Relaxed surfaces of MoBrSn15Ge16Si31 (P1)

Miller indices refer to the conventional cell with roughly a = 11.6 Å, b = 11.6 Å, c = 11.5 Å, alpha = 90.6°, beta = 90.4°, gamma = 89.8°. A slab's termination, or an adsorbate's site, needn't be the most stable one. Unless it was free, the lattice is the bulk crystal's, which may come from another functional.

A (001) slab (2 Br, 32 Ge, 2 Mo, 62 Si and 30 Sn atoms, net moment 1.8 μB), relaxed in r2SCAN with the first 80 atoms held:
128
Lattice="11.5978 0 0 -0.0537 11.5913 0 0 0 37.0435" pbc="T T F"
Si 4.453 1.492 12.504
Si 10.258 1.524 12.509
Si 1.248 4.413 12.508
Si 7.038 4.406 12.493
Si 4.44 7.299 12.472
Si 10.25 7.297 12.497
Si 1.201 10.212 12.458
Si 7.023 10.195 12.487
Ge 5.803 0.066 13.923
Ge 11.564 0.064 13.92
Sn 2.835 2.947 13.938
Sn 8.642 2.974 13.946
Ge 5.732 5.86 13.921
Sn 2.819 8.761 13.88
Sn 8.635 8.758 13.918
Ge 11.53 5.82 13.951
Si 1.391 7.14 15.321
Si 4.292 10.356 15.31
Si 1.354 1.383 15.39
Si 7.23 1.365 15.404
Si 10.101 4.514 15.435
Si 4.284 4.561 15.356
Si 7.183 7.161 15.354
Si 10.038 10.401 15.365
Ge 2.917 0.1 16.712
Sn 11.477 8.713 16.703
Sn 5.741 2.979 16.806
Ge 2.82 5.858 16.781
Ge 8.621 5.866 16.801
Sn 5.727 8.775 16.78
Ge 8.749 0.172 16.874
Sn 11.415 2.824 16.966
Si 1.784 9.94 17.94
Si 4.114 1.55 18.246
Si 1.474 4.436 18.196
Si 4.177 7.259 18.211
Si 9.892 7.343 18.238
Si 7.293 10.288 18.205
Si 7.347 4.416 18.251
Mo 10.186 1.12 18.792
Br 0.541 11.176 19.501
Ge 8.652 2.97 19.649
Ge 2.8 3.053 19.647
Ge 8.542 8.809 19.632
Sn 5.742 0.131 19.674
Sn 5.751 5.857 19.686
Sn 11.493 5.897 19.668
Ge 2.902 8.693 19.65
Si 7.115 1.808 21.11
Si 4.215 4.343 21.122
Si 9.985 4.362 21.116
Si 7.109 7.549 21.115
Si 1.306 7.552 21.079
Si 4.2 10.149 21.091
Si 1.363 1.927 21.196
Si 9.812 10.111 21.177
Sn 2.771 0.183 22.52
Sn 2.753 5.966 22.541
Ge 5.651 8.867 22.537
Ge 11.431 8.881 22.509
Sn 8.55 0.231 22.57
Ge 5.65 3.064 22.572
Ge 11.436 3.124 22.584
Sn 8.562 5.976 22.564
Si 4.37 1.61 24.006
Si 10.175 1.642 24.011
Si 1.165 4.532 24.011
Si 6.955 4.525 23.995
Si 4.357 7.417 23.974
Si 10.167 7.416 23.999
Si 1.118 10.33 23.96
Si 6.94 10.314 23.989
Ge 5.72 0.185 25.426
Ge 11.481 0.182 25.422
Sn 2.752 3.065 25.44
Sn 8.559 3.093 25.448
Ge 5.649 5.978 25.423
Sn 2.736 8.88 25.382
Sn 8.552 8.876 25.42
Ge 11.447 5.938 25.453
Br 0.147 0.03 6.222
Ge 2.473 3.116 7.938
Ge 3.129 8.424 7.942
Ge 8.318 9.034 7.914
Mo 10.937 0.401 8.452
Sn 6.383 10.919 8.522
Sn 0.715 5.139 8.564
Sn 4.961 6.482 8.641
Ge 9.244 2.224 8.718
Si 1.234 1.646 9.532
Si 4.105 4.172 9.513
Si 1.489 7.449 9.515
Si 10.008 9.951 9.504
Si 7.11 1.603 9.559
Si 10.112 4.24 9.648
Si 7.179 7.568 9.561
Si 4.202 9.923 9.575
Sn 2.838 0.073 10.949
Sn 8.749 0.059 11.03
Ge 5.681 2.988 10.999
Sn 8.598 5.897 11
Ge 11.538 8.707 10.974
Ge 11.577 2.944 11.128
Sn 2.832 5.847 11.106
Ge 5.715 8.768 11.09
Si 7.042 7.298 26.848
Si 4.226 10.519 26.849
Si 10.039 10.473 26.844
Si 7.175 1.438 26.93
Si 1.255 1.463 26.911
Si 4.25 4.687 26.892
Si 1.282 7.221 26.861
Si 9.988 4.678 26.959
Ge 2.831 0.239 28.328
Ge 8.847 0.304 28.346
Ge 2.755 5.989 28.343
Ge 8.473 6.063 28.33
Sn 11.407 8.816 28.339
Sn 5.79 3.16 28.389
Sn 5.595 8.9 28.361
Sn 11.151 2.818 28.467
Si 1.979 3.75 29.049
Si 7.996 9.699 29.019
Si 2.129 9.614 29.122
Si 3.612 2.215 29.529
Si 7.961 4.095 29.628
Si 9.348 7.948 29.642
Si 3.562 7.925 29.682

A (001) slab (2 Br, 32 Ge, 2 Mo, 62 Si and 30 Sn atoms), relaxed in r2SCAN with the first 78 atoms held:
128
Lattice="11.5978 0 0 -0.0537 11.5913 0 0 0 37.3275" pbc="T T F"
Sn 2.836 5.847 11.635
Ge 5.734 8.749 11.631
Sn 8.633 0.113 11.664
Ge 5.733 2.945 11.666
Ge 11.519 3.006 11.678
Sn 8.645 5.858 11.657
Si 4.453 1.492 13.1
Si 10.258 1.524 13.105
Si 1.248 4.413 13.104
Si 7.038 4.406 13.088
Si 4.44 7.299 13.068
Si 10.25 7.297 13.093
Si 1.201 10.212 13.054
Si 7.023 10.195 13.083
Ge 5.803 0.066 14.519
Ge 11.564 0.064 14.516
Sn 2.835 2.947 14.534
Sn 8.642 2.974 14.542
Ge 11.53 5.82 14.547
Ge 5.732 5.86 14.517
Sn 2.819 8.761 14.476
Sn 8.635 8.758 14.514
Si 1.391 7.14 15.916
Si 7.183 7.161 15.95
Si 4.292 10.356 15.906
Si 1.354 1.383 15.986
Si 7.23 1.365 16
Si 10.101 4.514 16.031
Si 4.284 4.561 15.952
Si 10.038 10.401 15.961
Ge 2.917 0.1 17.308
Sn 11.477 8.713 17.299
Sn 5.741 2.979 17.402
Ge 2.82 5.858 17.377
Ge 8.621 5.866 17.397
Sn 5.727 8.775 17.376
Ge 8.749 0.172 17.469
Sn 11.415 2.824 17.561
Si 1.784 9.94 18.535
Si 4.114 1.55 18.842
Si 1.474 4.436 18.792
Si 7.347 4.416 18.847
Si 4.177 7.259 18.807
Si 9.892 7.343 18.834
Si 7.293 10.288 18.801
Mo 10.186 1.12 19.388
Br 0.541 11.176 20.097
Ge 8.652 2.97 20.245
Ge 2.8 3.053 20.243
Ge 2.902 8.693 20.246
Ge 8.542 8.809 20.227
Sn 5.742 0.131 20.27
Sn 5.751 5.857 20.282
Sn 11.493 5.897 20.264
Si 7.115 1.808 21.706
Si 4.215 4.343 21.718
Si 9.985 4.362 21.712
Si 7.109 7.549 21.711
Si 1.306 7.552 21.675
Si 4.2 10.149 21.687
Si 1.363 1.927 21.792
Si 9.812 10.111 21.772
Sn 2.771 0.183 23.115
Sn 2.753 5.966 23.137
Ge 5.651 8.867 23.133
Ge 11.431 8.881 23.104
Sn 8.55 0.231 23.166
Ge 5.65 3.064 23.168
Ge 11.436 3.124 23.18
Sn 8.562 5.976 23.159
Si 4.37 1.61 24.602
Si 10.175 1.642 24.607
Si 1.165 4.532 24.606
Si 6.955 4.525 24.59
Si 4.357 7.417 24.57
Si 10.167 7.416 24.595
Si 1.118 10.33 24.556
Si 6.94 10.314 24.585
Si 3.802 1.11 7.162
Si 9.521 6.618 7.312
Si 3.803 6.643 7.456
Br 1.487 11.124 7.481
Si 2.304 4.961 8.001
Si 8.508 10.742 8.025
Si 8.298 4.779 8.114
Mo 10.878 0.448 8.521
Sn 5.958 0.037 8.627
Sn -0.023 5.832 8.712
Ge 8.686 8.469 8.707
Ge 9.045 2.568 8.838
Ge 2.889 2.756 8.785
Sn 5.873 5.662 8.763
Ge 3.135 8.286 9.028
Si 10.067 10.211 10.049
Si 1.086 1.624 10.062
Si 4.353 10.07 10.128
Si 7.199 1.715 10.208
Si 4.288 4.181 10.215
Si 10.129 4.284 10.227
Si 7.14 7.427 10.22
Si 1.273 7.488 10.253
Sn 2.784 0.1 11.508
Ge 11.444 8.835 11.632
Sn 2.711 8.871 25.935
Ge 11.578 0.205 26.043
Sn 2.745 3.113 26.027
Ge 5.707 5.988 26.042
Ge 11.512 5.976 26.043
Sn 8.583 8.945 26.039
Ge 5.733 0.174 26.055
Sn 8.575 3.147 26.059
Si 4.135 10.43 27.385
Si 4.247 4.661 27.466
Si 10.047 4.717 27.515
Si 1.138 7.437 27.531
Si 10.055 10.514 27.482
Si 1.256 1.643 27.567
Si 6.977 1.613 27.579
Si 6.977 7.439 27.557
Ge 9.136 0.957 28.307
Ge 3.251 6.678 28.268
Ge 9.118 6.782 28.348
Ge 3.302 0.902 28.743
Sn 11.033 2.798 29.229
Sn 5.073 8.534 29.222
Sn 11.084 8.701 29.246
Sn 5.267 2.861 29.251
Si 2.901 10.286 29.44
